Relaxed surfaces of BaK2Ga4Si8Te24 (P422)

Miller indices refer to the conventional cell with roughly a = 8.4 Å, c = 19.6 Å. A slab's termination, or an adsorbate's site, needn't be the most stable one. Unless it was free, the lattice is the bulk crystal's, which may come from another functional.

A (211) slab (3 Ba, 12 Ga, 6 K, 24 Si and 72 Te atoms), relaxed in r2SCAN+rVV10 with the first 55 atoms held:
117
Lattice="18.7823 0 0 -7.5129 20.0384 0 0 0 29.3601" pbc="T T F"
Te 7.551 3.894 12.123
Te 9.438 7.169 12.231
Te 13.145 13.955 12.201
Te -3.714 17.217 12.238
Si 11.269 8.877 12.534
Si -1.878 18.925 12.528
Te 5.018 7.276 12.792
Te 10.664 17.323 12.791
Te -1.261 7.294 12.884
Te 4.362 17.339 12.875
Si 11.269 5.69 13.142
Si -1.878 15.738 13.137
Te 9.412 0.65 13.374
Te 13.101 7.401 13.444
Te -0.043 17.444 13.427
Te -3.754 10.661 13.469
Ga 11.269 2.465 13.758
Ga -1.878 12.484 13.758
K 7.513 12.484 13.758
Te 4.918 0.781 14.058
Te 17.621 0.788 14.099
Te 4.382 10.779 14.086
Te 10.644 10.777 14.08
Si -1.878 9.229 14.379
Si 3.756 19.277 14.373
Te -0.003 10.895 14.698
Te 1.881 14.425 14.663
Te 13.127 0.919 14.783
Te 14.988 4.396 14.751
Si -1.878 6.042 14.987
Si 3.756 16.091 14.981
Te 4.297 4.49 15.245
Te 10.729 4.504 15.319
Te -2.503 14.541 15.274
Te 10.016 14.542 15.28
Ba 7.513 2.817 15.603
Ga 16.904 2.817 15.603
Ga 3.756 12.836 15.603
K 13.148 12.836 15.603
Te 0.038 4.598 15.813
Te 1.925 7.874 15.921
Te 5.632 14.659 15.891
Te 7.556 17.921 15.928
Si 3.756 9.581 16.224
Si 9.391 19.63 16.218
Te -2.495 7.981 16.481
Te 3.151 18.027 16.48
Te 10.008 7.998 16.574
Te -3.151 18.043 16.565
Si 3.756 6.395 16.832
Si 9.391 16.443 16.826
Te 1.899 1.354 17.064
Te 5.588 8.105 17.134
Te 11.227 18.148 17.117
Te 7.516 11.365 17.159
Te 6.189 13.199 7.851
K 9.378 11.399 8.345
Te 3.862 16.593 8.653
Te 6.202 6.57 9.219
Te 11.865 16.614 9.213
Si 5.69 15.026 9.479
Te 3.779 9.924 9.614
Si 5.495 18.184 9.566
Te 9.392 19.963 9.714
Te 12.484 0.409 9.919
Ga 5.58 11.764 9.986
Te 7.497 16.787 9.963
Te 6.245 0.033 10.407
Te 11.982 10.072 10.427
Ga -0.215 1.723 10.707
Si 5.583 8.508 10.675
Si 11.283 18.58 10.675
Te 1.857 0.241 10.918
Te 3.728 3.69 11.008
Te 7.461 10.205 10.965
Te 9.412 13.699 10.962
Si 5.602 5.293 11.325
Si 11.279 15.376 11.324
Te -1.027 3.933 11.358
Te 11.844 3.796 11.57
Te -1.34 13.826 11.588
Te 4.945 13.807 11.552
Ga 5.601 2.092 11.836
K 1.819 12.061 11.863
Ga 11.326 12.113 11.913
Ba 14.973 1.998 11.969
Ga 3.778 3.171 17.441
Ga 9.34 13.207 17.441
K 0.086 13.304 17.461
Te 9.865 1.344 17.733
Te 16.225 1.483 17.772
Te -3.029 11.534 17.793
Te 3.213 11.481 17.779
Si 9.385 9.946 18.029
Si -3.738 19.993 18.063
Te 11.261 11.615 18.386
Te -5.574 15.109 18.43
Te 5.594 1.637 18.516
Te 7.548 5.078 18.514
Ga 9.721 3.596 18.632
Si 9.433 6.762 18.713
Si -3.692 16.798 18.691
Te 8.701 15.246 18.942
Ba 0.014 3.601 19.003
Te 3.176 5.214 19.01
Te 15.523 4.834 19.419
Te 13.278 8.504 19.421
Ga -3.671 13.558 19.379
Te 11.311 5.36 19.62
Si 15.32 7.162 19.756
Te -1.88 15.408 19.762
Si -3.73 10.305 19.867
Te 8.831 8.731 20.164
Te -4.3 18.74 20.176
Te -1.843 8.764 20.669
K 11.275 13.849 21.009
Te -4.244 12.104 21.518

A (211) slab (5 Ba, 20 Ga, 10 K, 40 Si and 120 Te atoms), relaxed in r2SCAN+rVV10 with the first 55 atoms held:
195
Lattice="18.7823 0 0 -7.5129 20.0384 0 0 0 36.7398" pbc="T T F"
Te 0.038 4.598 15.813
Te 1.925 7.874 15.921
Te 5.632 14.659 15.891
Te 7.556 17.921 15.928
Si 3.756 9.581 16.224
Si 9.391 19.63 16.218
Te -2.495 7.981 16.481
Te 3.151 18.027 16.48
Te 10.008 7.998 16.574
Te -3.151 18.043 16.565
Si 3.756 6.395 16.832
Si 9.391 16.443 16.826
Te 1.899 1.354 17.064
Te 5.588 8.105 17.134
Te 11.227 18.148 17.117
Te 7.516 11.365 17.159
Ga 3.756 3.169 17.448
K 0 13.188 17.448
Ga 9.391 13.188 17.448
Te 16.187 1.485 17.748
Te 10.108 1.493 17.788
Te -3.131 11.483 17.776
Te 3.131 11.482 17.77
Si 9.391 9.934 18.069
Si -3.756 19.982 18.063
Te 7.475 5.1 18.441
Te 11.266 11.599 18.387
Te -5.632 15.129 18.353
Te 5.614 1.623 18.473
Si 9.391 6.747 18.677
Si -3.756 16.795 18.671
Te 15.567 5.194 18.934
Te 3.216 5.208 19.009
Te 2.503 15.247 18.97
Te 8.766 15.246 18.964
Ba 0 3.521 19.292
Ga 9.391 3.521 19.292
Ga -3.756 13.54 19.292
K 5.635 13.54 19.292
Te 11.308 5.303 19.503
Te 13.195 8.578 19.611
Te -1.881 15.363 19.581
Te 0.043 18.626 19.618
Si 9.391 0.295 19.908
Si -3.756 10.286 19.914
Te 8.774 8.685 20.171
Te -4.362 18.731 20.17
Te 2.495 8.702 20.264
Te 8.118 18.747 20.255
Si 15.026 7.099 20.522
Si 1.878 17.147 20.516
Te 13.168 2.059 20.754
Te -1.925 8.809 20.824
Te 0.003 12.069 20.849
Te 3.714 18.852 20.807
Te 6.188 13.239 7.852
K 9.347 11.453 8.335
Te 3.884 16.637 8.669
Te 11.878 16.663 9.186
Te 6.12 6.57 9.252
Si 5.701 15.057 9.494
Te 3.752 9.965 9.588
Si 5.518 18.212 9.604
Te 9.374 19.964 9.779
Te 12.506 0.435 9.978
Ga 5.566 11.788 9.973
Te 7.515 16.806 10.005
Te 11.93 10.048 10.367
Te 6.228 0.049 10.459
Ga -0.231 1.744 10.736
Si 5.527 8.536 10.678
Si 11.305 18.603 10.683
Te 1.863 0.283 10.894
Te 7.432 10.208 10.948
Te 9.437 13.746 10.958
Te 3.643 3.714 11.068
Te -1.051 3.959 11.348
Si 11.344 15.394 11.291
Si 5.511 5.331 11.377
Te 4.929 13.824 11.549
Te 11.828 3.819 11.579
Te -1.307 13.899 11.566
K 1.796 12.062 11.838
Ga 5.52 2.107 11.864
Ga 11.343 12.119 11.85
Ba 14.978 2.029 12.044
Te 13.24 13.901 11.991
Te 7.466 3.909 12.136
Te 9.384 7.165 12.22
Te -3.708 17.251 12.404
Si 11.214 8.884 12.483
Si -1.854 18.966 12.604
Te 4.913 7.347 12.809
Te 10.778 17.326 12.812
Te -1.218 7.28 12.904
Te 4.364 17.361 12.912
Si 11.231 5.714 13.146
Si -1.849 15.751 13.186
Te 9.411 0.656 13.334
Te -3.7 10.628 13.291
Te 13.051 7.431 13.432
Te -0.032 17.461 13.531
Ga -1.894 12.481 13.677
K 7.505 12.496 13.719
Ga 11.25 2.482 13.751
Te 10.621 10.807 14.021
Te 4.914 0.821 14.118
Te 17.626 0.796 14.113
Te 4.377 10.786 14.082
Si -1.899 9.228 14.357
Si 3.733 19.31 14.386
Te 1.882 14.416 14.646
Te -0.009 10.893 14.651
Te 14.971 4.416 14.801
Te 13.078 0.947 14.87
Si -1.873 6.043 14.989
Si 3.749 16.085 14.993
Te 4.287 4.494 15.25
Te 10.695 4.516 15.32
Te -2.484 14.485 15.291
Te 10.016 14.538 15.28
K 13.178 12.814 15.493
Ba 7.493 2.818 15.563
Ga 16.899 2.83 15.595
Ga 3.753 12.84 15.595
Ga 15.032 3.868 21.138
Ga 1.881 13.895 21.129
K 11.246 13.908 21.206
Te 8.675 2.181 21.448
Te 2.636 2.163 21.47
Te -4.375 12.185 21.473
Te 8.117 12.205 21.524
Si 1.893 10.658 21.738
Si 15.027 0.648 21.754
Te 16.899 2.315 22.14
Te 3.757 12.317 22.102
Te 5.669 15.832 22.094
Te -0.063 5.777 22.195
Si 1.848 7.427 22.324
Si 7.561 17.5 22.379
Te 8.027 5.881 22.647
Te 14.492 5.905 22.694
Te -4.987 15.93 22.733
Te 1.267 15.945 22.671
Ga 1.881 4.188 22.935
Ba 11.305 4.191 22.966
Te 3.835 5.984 22.987
K -1.864 14.257 22.982
Ga 7.544 14.257 23.085
Te 5.639 9.302 23.367
Te 9.366 16.095 23.442
Te 11.375 19.324 23.427
Si 1.971 0.964 23.604
Si 7.482 11.018 23.658
Te 1.275 9.362 23.826
Te 13.658 9.4 23.942
Te 6.96 19.44 23.87
Te 0.774 19.441 24.028
Si 7.492 7.814 24.199
Si -5.557 17.837 24.291
Te 5.7 2.707 24.503
Te 9.327 9.5 24.502
Te -3.693 19.533 24.496
Te 11.207 12.842 24.768
Ga 7.545 4.568 24.855
Ga 13.116 14.612 24.9
K 3.862 14.712 24.868
Te 13.644 2.737 25.106
Te 1.279 2.874 25.135
Te 0.74 12.927 25.172
Te 6.956 12.889 25.245
Si 7.61 1.35 25.498
Si 13.1 11.341 25.451
Te -3.754 12.968 25.762
Te -1.75 16.524 25.836
Te 9.398 3.071 25.917
Te 11.295 6.449 25.899
Ga 13.482 4.989 25.999
Si 13.167 8.149 26.093
Si 0.151 18.187 26.128
Ba 3.776 5.1 26.242
Te 6.939 6.632 26.389
Te -6.227 16.669 26.421
Te 0.467 6.213 26.734
Te -1.771 9.901 26.781
Ga 0.126 14.938 26.782
Te 15.075 6.763 26.962
Si 0.26 8.538 27.094
Si 0.025 11.681 27.23
Te 1.935 16.766 27.198
Te 7.056 0.091 27.608
Te 12.593 10.096 27.581
Te 1.899 10.116 28.012
K -3.668 15.186 28.411
Te -0.451 13.468 28.907

A (214) slab (4 Ba, 16 Ga, 8 K, 32 Si and 96 Te atoms), relaxed in r2SCAN+rVV10 with the first 66 atoms held:
156
Lattice="18.7823 0 0 7.5129 24.763 0 0 0 29.2616" pbc="T T F"
Te 8.774 16.409 12.35
Ga 3.756 10.257 12.379
Te 7.475 12.428 12.404
Te 21.278 16.466 12.424
Te 22.536 20.498 12.437
Ga 7.513 22.639 12.379
K 16.904 22.639 12.379
Te 20.681 8.462 12.847
Te 15.567 12.733 12.804
Si 16.904 6.507 12.878
Te 21.998 12.78 12.864
Te 16.857 16.812 12.877
Si 20.661 18.865 12.896
Te 11.308 13.085 13.264
Si 11.269 2.789 13.354
Te 15.069 4.85 13.383
Te 10.108 8.91 13.433
Te 16.187 8.885 13.4
Si 15.026 15.147 13.372
Te 9.394 1.156 13.814
Te 10.664 5.191 13.83
Te 4.362 5.243 13.898
Ga 9.391 11.397 13.872
Ba 18.782 11.397 13.872
Ga 13.148 23.778 13.872
K 22.539 23.778 13.872
Te 5.614 9.333 13.987
Te 5.01 1.534 14.309
Te 17.529 1.537 14.313
Te 18.739 5.584 14.345
Si 3.756 7.647 14.371
Si 7.513 20.005 14.389
Te 11.272 22.018 14.428
Te 13.145 1.915 14.808
Si 16.904 3.928 14.847
Si 20.661 16.286 14.865
Te 5.682 18.342 14.882
Te 6.887 22.396 14.923
Te 19.408 22.4 14.928
Te 20.043 18.688 15.336
K 1.878 0.155 15.365
Ga 11.269 0.155 15.365
Ga 15.026 12.537 15.365
Te 18.744 14.708 15.39
Te 13.765 18.745 15.41
Te 15.023 22.777 15.423
Te 13.168 10.742 15.833
Te 8.054 15.013 15.789
Si 9.391 8.787 15.864
Te 14.485 15.059 15.85
Te 9.344 19.091 15.863
Si 13.148 21.145 15.882
Te 22.577 15.364 16.25
Si 3.756 5.068 16.34
Te 7.556 7.129 16.369
Te 8.674 11.164 16.386
Te 21.378 11.189 16.419
Si 7.513 17.426 16.358
Te 1.881 3.436 16.8
Te 3.151 7.47 16.815
K 7.513 1.295 16.858
Ga 16.904 1.295 16.858
Te 15.631 7.522 16.884
Ba 11.269 13.676 16.858
Ga 20.661 13.676 16.858
Te 16.883 11.612 16.973
Te 0.608 0.787 8.011
Te 8.717 21.703 8.222
Te 7.55 17.307 8.355
Te 21.825 17.894 8.42
Ga 9.178 19.326 8.427
Si 18.894 3.234 8.516
Te 20.702 13.851 8.973
Si 22.335 15.7 9.013
Te 11.28 18.107 9.335
K 24.422 20.253 9.308
Te 10.07 14.132 9.478
Te 10.293 10.488 9.659
Te 4.345 10.5 9.815
Te 9.391 6.168 9.893
Te 4.934 6.712 9.921
Si 9.398 16.523 9.882
Ga 11.062 8.202 10.009
Te 5.57 14.647 9.997
Si 18.741 0.508 10.41
Te 3.805 2.676 10.441
Te 17.503 6.622 10.437
Te 18.735 11.083 10.439
Si 22.558 12.871 10.404
Si 5.456 4.499 10.523
Te 13.137 6.967 10.848
K 11.205 21.473 10.759
Te 24.396 23.616 10.843
Te 11.865 2.947 10.921
Te 18.143 2.902 10.915
Ba 7.477 9.047 10.985
Ga 17.541 9.077 11.142
Te 13.767 24.053 11.307
Te 19.966 24.056 11.298
Te 7.48 3.414 11.433
Si 11.281 5.357 11.369
Te 18.831 19.656 11.362
Te 14.549 20.185 11.353
Ga 20.423 21.685 11.482
Te 9.383 24.418 11.842
Si 5.656 1.662 11.872
Si 9.391 14.003 11.891
Te 8.106 20.122 11.935
Te 13.134 16.166 11.983
Si 14.84 17.942 11.985
Te 16.314 3.806 17.31
Si 9.56 5.991 17.273
Te 11.267 7.762 17.282
Si 15.032 9.927 17.339
Si 18.782 22.27 17.369
Te 22.533 24.275 17.402
Ga 3.991 2.242 17.761
Si 13.104 18.54 17.845
Te 17.012 20.474 17.839
Te 9.846 3.756 17.944
Te 5.579 4.27 17.884
Te 18.166 24.631 17.938
Te 11.936 24.63 17.973
Te 11.035 17.117 18.293
Te 12.635 20.964 18.343
Te 25.056 20.994 18.33
Te 18.786 0.286 18.437
Ga 7.637 14.819 18.388
K 13.199 2.504 18.453
Si 19.059 19.417 18.717
Te 7.107 17.386 18.843
Te 20.644 21.298 18.842
Si 24.43 23.443 18.819
Si 20.761 11.075 18.856
Te 19.285 17.128 19.221
Si 15.03 7.423 19.357
Te 18.935 9.357 19.358
Te 20.106 13.433 19.432
Te 14.835 17.463 19.359
Te 6.004 13.239 19.49
Ga 12.845 15.907 19.618
Ba 22.735 16.051 19.633
Te 14.404 9.828 19.766
K 18.803 3.738 19.901
Te 13.15 5.846 19.939
Te 9.382 13.529 19.969
Te 3.889 10.042 20.172
Te 12.318 13.539 20.233
Si 20.968 8.255 20.254
Si 23.89 20.817 20.493
Ga 15.255 4.623 20.82
Te 2.63 6.061 20.896
Te 16.884 6.644 20.883
Te 15.723 2.245 21.019
Te 23.649 23.149 21.233
Te 22.953 19.011 21.671

A (101) slab (2 Ba, 8 Ga, 4 K, 16 Si and 48 Te atoms), relaxed in r2SCAN+rVV10 with the first 43 atoms held:
78
Lattice="8.3997 0 0 0 21.4005 0 0 0 32.4169" pbc="T T F"
Ga 0 4.106 12.367
K 4.2 4.106 12.367
Ba 0 14.807 12.367
Ga 4.2 14.807 12.367
Te 1.398 1.96 12.971
Te 5.541 12.656 13.049
Te 2.838 19.858 13.032
Te 7.029 9.179 13.051
Si 0 7.154 13.667
Si 4.2 17.827 13.656
Te 5.598 1.409 14.262
Te 7.002 5.155 14.334
Te 1.472 12.111 14.325
Te 2.859 15.802 14.392
Si 0 10.138 14.941
Si 4.2 20.811 14.929
Te 2.802 4.604 15.626
Te 1.371 8.11 15.556
Te 5.562 18.782 15.554
Te 6.928 15.258 15.668
K 0 2.458 16.229
Ga 4.2 2.458 16.229
Ga 0 13.158 16.229
Te 2.802 0.312 16.833
Te 6.928 11.059 16.791
Te 5.562 7.534 16.905
Te 1.371 18.207 16.903
Si 4.2 5.505 17.53
Si 0 16.179 17.518
Te 2.859 10.514 18.067
Te 1.472 14.205 18.134
Te 7.002 21.162 18.125
Te 5.598 3.507 18.197
Si 4.2 8.49 18.803
Si 0 19.163 18.792
Te 2.838 6.458 19.427
Te 5.541 13.661 19.41
Te 7.029 17.137 19.408
Te 1.398 2.956 19.488
Ga 0 0.81 20.092
K 4.2 0.81 20.092
Ba 0 11.51 20.092
Ga 4.2 11.51 20.092
Te 2.972 7.934 7.76
K 0.134 5.65 8.482
Te 2.897 3.531 8.922
Ga 3.814 5.776 8.91
Te 5.586 10.9 9.159
Te 1.428 21.39 9.284
Si 4.266 8.845 9.727
Te 1.212 17.233 10.008
Te 2.864 13.792 10.335
Te 6.992 3.012 10.381
Te 5.694 6.833 10.367
Si 0.421 19.424 10.372
Si 8.395 1.07 11.097
Si 4.207 11.784 11.08
Te 2.864 9.718 11.636
Te 1.385 6.245 11.741
Te 5.536 16.96 11.676
Te 7.068 20.389 11.814
Te 2.888 16.607 20.702
Te 1.335 20.037 20.72
Te 7.063 5.918 20.768
Te 5.544 9.373 20.759
Si 8.383 3.863 21.393
Si 4.198 14.513 21.374
Te 7.074 1.838 22.094
Te 1.486 8.849 22.105
Te 2.841 12.539 22.099
Si 4.668 17.553 22.146
Te 5.456 19.728 22.444
Si 0.032 6.848 22.694
Te 7.085 12.14 23.213
Te 5.636 15.543 23.201
Te 1.378 4.8 23.26
Ga 7.89 9.855 23.5
Te 7.035 7.716 24.585

A (215) slab (4 Ba, 16 Ga, 8 K, 32 Si and 96 Te atoms), relaxed in r2SCAN+rVV10 with the first 61 atoms held:
156
Lattice="18.7823 0 0 0 27.2067 0 0 0 26.4575" pbc="T T F"
Te 0.038 11.984 11.187
Te 9.388 25.664 11.23
Te 9.412 7.344 11.28
Te 0.003 20.992 11.364
Si 5.635 5.404 11.526
Si 15.026 18.986 11.546
Te 4.918 7.825 11.784
Te 17.621 7.853 11.813
Te 8.138 21.426 11.819
Te 14.4 21.421 11.814
Ba 7.513 10.373 11.977
Ga 16.904 10.373 11.977
Ga 7.513 23.977 11.977
K 16.904 23.977 11.977
Te 3.799 3.812 12.209
Te 13.195 17.387 12.219
Te 13.127 8.334 12.317
Te 3.754 21.855 12.269
Si 0 1.76 12.407
Si 9.391 15.342 12.427
Te 18.177 4.2 12.616
Te 8.774 17.781 12.631
Te 11.874 4.259 12.678
Te 2.495 17.846 12.699
Si 11.269 6.701 12.885
Si 1.878 20.283 12.905
Te 16.907 0.188 13.043
Te 7.47 4.647 13.084
Te 7.475 13.831 13.122
Te 16.857 18.24 13.112
Ga 3.756 11.67 13.335
K 3.756 25.273 13.335
Ga 13.148 25.273 13.335
Te 6.26 0.621 13.497
Te 12.523 0.618 13.493
Te 3.216 14.23 13.541
Te 15.567 14.178 13.486
Si 5.635 3.057 13.766
Si 15.026 16.639 13.786
Te 1.875 1.051 13.947
Te 11.308 14.577 13.905
Te 1.899 9.937 13.997
Te 11.272 23.585 14.082
Si 16.904 7.997 14.244
Si 7.513 21.579 14.264
Te 10.108 10.447 14.531
Te 16.187 10.418 14.501
Te 0.625 24.019 14.536
Te 6.887 24.015 14.532
Ba 0 12.967 14.694
Ga 9.391 12.967 14.694
Ga 0 26.57 14.694
K 9.391 26.57 14.694
Te 15.069 6.405 14.927
Te 5.682 19.981 14.936
Te 5.614 10.927 15.035
Te 15.023 24.449 14.987
Si 11.269 4.354 15.125
Si 1.878 17.936 15.145
Te 10.664 6.793 15.333
Te 1.261 20.374 15.349
Te 11.735 8.981 8.036
K 0.035 19.974 7.961
Te 2.37 22.577 8.023
Te 17.79 9.084 8.086
Te 8.696 22.606 8.08
Si 9.961 10.902 8.347
Te 3.273 18.719 8.301
Te 16.919 23.223 8.281
Si 0.565 24.47 8.271
Ga 9.178 20.253 8.438
Ga 18.537 6.808 8.519
Te 7.484 9.801 8.484
Te 16.882 4.766 8.624
Te 12.418 5.261 8.569
Te 7.547 18.244 8.574
Te 6.267 5.283 9.085
Te 15.569 18.869 9.074
K 5.598 21.297 9.206
Te 7.098 1.578 9.342
Si 3.59 16.612 9.3
Si 12.962 3.113 9.379
Te 1.855 5.662 9.441
Ba 14.89 7.713 9.356
Te 16.493 15.171 9.397
Te 11.297 19.11 9.414
Te 11.287 1.313 9.547
Ga 6.456 7.763 9.616
Te 1.882 14.868 9.57
Ga 15.832 21.38 9.619
Te 0.581 1.66 9.958
Te 10.012 15.184 10.004
Si 0.018 4.107 10.139
Si 16.752 13.013 10.219
Si 9.402 17.625 10.16
Si 7.337 26.649 10.204
Te 5.629 24.86 10.348
Te 14.988 2.12 10.401
Te 5.591 15.695 10.408
Te 14.954 11.336 10.481
K 11.251 22.611 10.489
Ga 11.268 9.085 10.576
Ga 1.894 22.688 10.573
Te 1.146 25.172 10.72
Te 4.272 11.591 10.755
Te 10.583 11.576 10.825
Te 13.748 25.233 10.759
Si 13.15 0.456 11.05
Si 3.761 14.028 11.081
K 1.893 4.271 15.367
Te 4.498 6.893 15.432
Te 13.776 20.41 15.371
Si 3.771 9.34 15.591
Si 13.167 22.899 15.582
Te 9.368 2.86 15.867
Te 18.761 16.396 15.858
Si 7.681 18.945 15.94
Te 9.347 20.755 15.854
Te 18.678 7.295 15.951
Ga 14.976 14.262 16.034
Ga 5.56 0.715 16.063
Si 17.04 5.435 16.061
K 15.044 0.7 16.17
Te 5.196 3.292 16.225
Te 14.531 16.844 16.266
Te 12.915 12.7 16.584
Te 13.11 3.728 16.736
Te 7.851 16.702 16.657
Te 3.728 17.253 16.705
Te 3.395 26.57 16.737
Ga 2.136 15.263 16.841
Ga 11.463 1.728 16.864
Te 17.542 3.298 16.886
Si 9.528 10.628 16.985
Si 0.039 24.19 16.986
Ba 11.2 15.844 17.112
Te 2.262 12.868 17.282
Te 8.822 13.05 17.257
Te 11.915 26.578 17.269
Te 18.249 26.626 17.252
Si 12.628 20.497 17.549
Si 3.329 6.963 17.636
Te 16.664 13.245 17.805
Si 5.198 25.289 17.769
Te 7.214 26.707 17.751
Si 14.716 11.722 17.942
Te 3.087 9.389 18.037
Te 12.426 22.898 18.025
Te 17.375 22.564 18.099
Te 8.128 9 18.158
Te 10.993 9.445 18.62
Te 1.528 22.953 18.56
Te 4.833 23.117 18.585
Te 2.382 5.227 18.849
Te 14.441 9.654 18.97
Te 11.704 18.844 18.95

A (213) slab (4 Ba, 16 Ga, 8 K, 32 Si and 96 Te atoms), relaxed in r2SCAN+rVV10 with the first 66 atoms held:
156
Lattice="18.7823 0 0 -3.7565 22.681 0 0 0 30.4698" pbc="T T F"
Te 0.038 9.219 12.409
Te 7.47 1.641 12.493
Te 5.588 12.965 12.517
Te -1.881 20.624 12.469
Te 13.127 5.405 12.632
Te 11.266 16.677 12.566
Si 11.269 3.683 12.792
Ba 7.513 7.466 12.79
Ga 16.904 7.466 12.79
Si 3.756 11.249 12.788
Si 9.391 14.998 12.806
K 5.635 18.806 12.79
Ga 15.026 18.806 12.79
Si 1.878 22.615 12.774
Si 11.269 0.867 14.404
Si 16.904 4.616 14.422
Ga 3.756 8.399 14.42
Si 9.391 12.182 14.418
Si 15.026 15.931 14.436
Ga 1.878 19.74 14.42
K 11.269 19.74 14.42
Te 1.899 6.558 14.647
Te 5.637 21.869 14.645
Te 15.069 2.906 14.703
Te 7.475 10.548 14.731
Te 13.195 14.218 14.706
Te 0.003 17.922 14.74
Te 10.664 3.186 15.191
Te 3.216 10.836 15.233
Te 15.567 10.798 15.167
Te 8.774 14.501 15.201
Te 1.253 22.179 15.185
Te 13.772 22.181 15.189
Te 4.362 3.228 15.265
Te 10.108 6.925 15.288
Te 16.187 6.904 15.252
Te 2.495 14.548 15.282
Te 8.138 18.234 15.285
Te 14.4 18.231 15.28
Te 11.308 11.085 15.669
Te 9.388 22.49 15.729
Te -0.043 3.508 15.753
Te -1.925 14.831 15.777
Te 3.754 18.543 15.826
Te 5.614 7.271 15.892
Si 16.904 1.8 16.034
Ba 0 9.332 16.05
Ga 9.391 9.332 16.05
Si 15.026 13.115 16.048
K -1.878 20.673 16.05
Ga 7.513 20.673 16.05
Si 3.756 5.549 16.052
Si 1.878 16.864 16.066
Si 3.756 2.734 17.664
Si 9.391 6.482 17.682
Ga 15.026 10.266 17.68
Si 1.878 14.049 17.678
Si 7.513 17.797 17.696
K 3.756 21.606 17.68
Ga 13.148 21.606 17.68
Te 1.881 1.055 17.905
Te 13.168 8.425 17.907
Te 7.556 4.773 17.963
Te -0.038 12.414 17.991
Te 5.682 16.084 17.966
Te 11.272 19.788 18
K 7.456 16.042 7.915
Te 15.086 14.061 8.036
Te 10.764 14.64 7.959
Te 17.333 3.232 8.088
Te 12.502 3.349 8.212
Te 9.471 10.565 8.28
Te 7.49 21.967 8.314
Ga -2.058 16.053 8.404
Si 11.098 12.389 8.54
Te -2.515 18.44 8.476
Si 12.936 1.056 8.561
Te 11.894 7.152 8.632
Te 10.045 18.503 8.621
Te -1.242 10.716 8.713
Te 4.289 14.487 8.721
Te -3.284 22.235 8.777
Te 0.037 14.692 9.077
Te 5.603 18.81 9.054
Te 11.203 22.519 9.25
Te 13.115 11.264 9.408
Si -1.846 13.055 9.426
K 13.217 16.886 9.481
Si 9.375 20.735 9.524
Si 18.187 1.615 9.58
Si 11.344 9.415 9.582
Ba 15.004 5.34 9.741
Ga 4.346 16.85 9.759
K -0.046 17.844 11.043
Ga 11.292 6.535 11.136
Si 16.936 10.289 11.114
Ga 9.413 17.86 11.132
Si 3.746 14.026 11.153
Si 15.009 21.667 11.22
Te 15.033 8.606 11.327
Te 9.437 4.705 11.357
Te 5.051 5.219 11.442
Te 1.917 12.332 11.425
Te 7.546 16.06 11.425
Te 13.129 20.022 11.377
Te 3.782 1.174 11.504
Si 5.48 2.928 11.796
Te 16.306 12.614 11.844
Te 4.34 8.944 11.903
Te 2.478 20.348 11.891
Te 8.792 20.315 11.917
Te 18.07 1.332 12.023
Te 11.824 1.37 11.99
Te 17.646 5.048 12.03
Te 10.739 8.967 11.984
Te 10.01 12.691 12.023
Te 3.11 16.353 11.981
Te 15.64 16.386 12.011
Te 16.389 1.398 18.441
Te 3.171 5.062 18.44
Te 2.393 8.674 18.437
Te 8.06 12.627 18.445
Te 1.226 16.368 18.433
Te 15.6 5.062 18.523
Te 8.706 8.74 18.517
Te 14.52 12.681 18.494
Te 13.755 16.423 18.543
Te 0.718 20.077 18.487
Te 6.927 20.12 18.534
Si 9.564 3.53 18.707
Ga 2.132 11.087 18.674
Ga 0.218 22.443 18.693
Te 11.278 5.281 18.909
Te 9.89 1.228 19.033
Te 3.727 13.046 19.048
Te 9.36 16.651 18.965
Te 5.59 1.753 19.08
Te 16.907 9.085 19.111
Te 15.003 20.492 19.118
Si 15.034 7.44 19.289
Si 7.506 14.944 19.303
Si 13.198 18.749 19.312
K 13.25 0.05 19.354
Ba 11.326 11.198 19.401
Si 14.53 4.644 20.718
Si 13.199 15.946 20.984
Ga 8.128 12.382 21.087
Te 11.326 14.273 21.385
Te 13.722 2.704 21.72
Te 14.296 6.905 21.666
Te 13.849 10.567 21.675
Te 6.896 14.538 21.689
Te 12.611 18.294 21.704
Ga 13.518 12.971 21.974
Te 15.123 14.937 22.234
Te 9.5 10.777 22.275
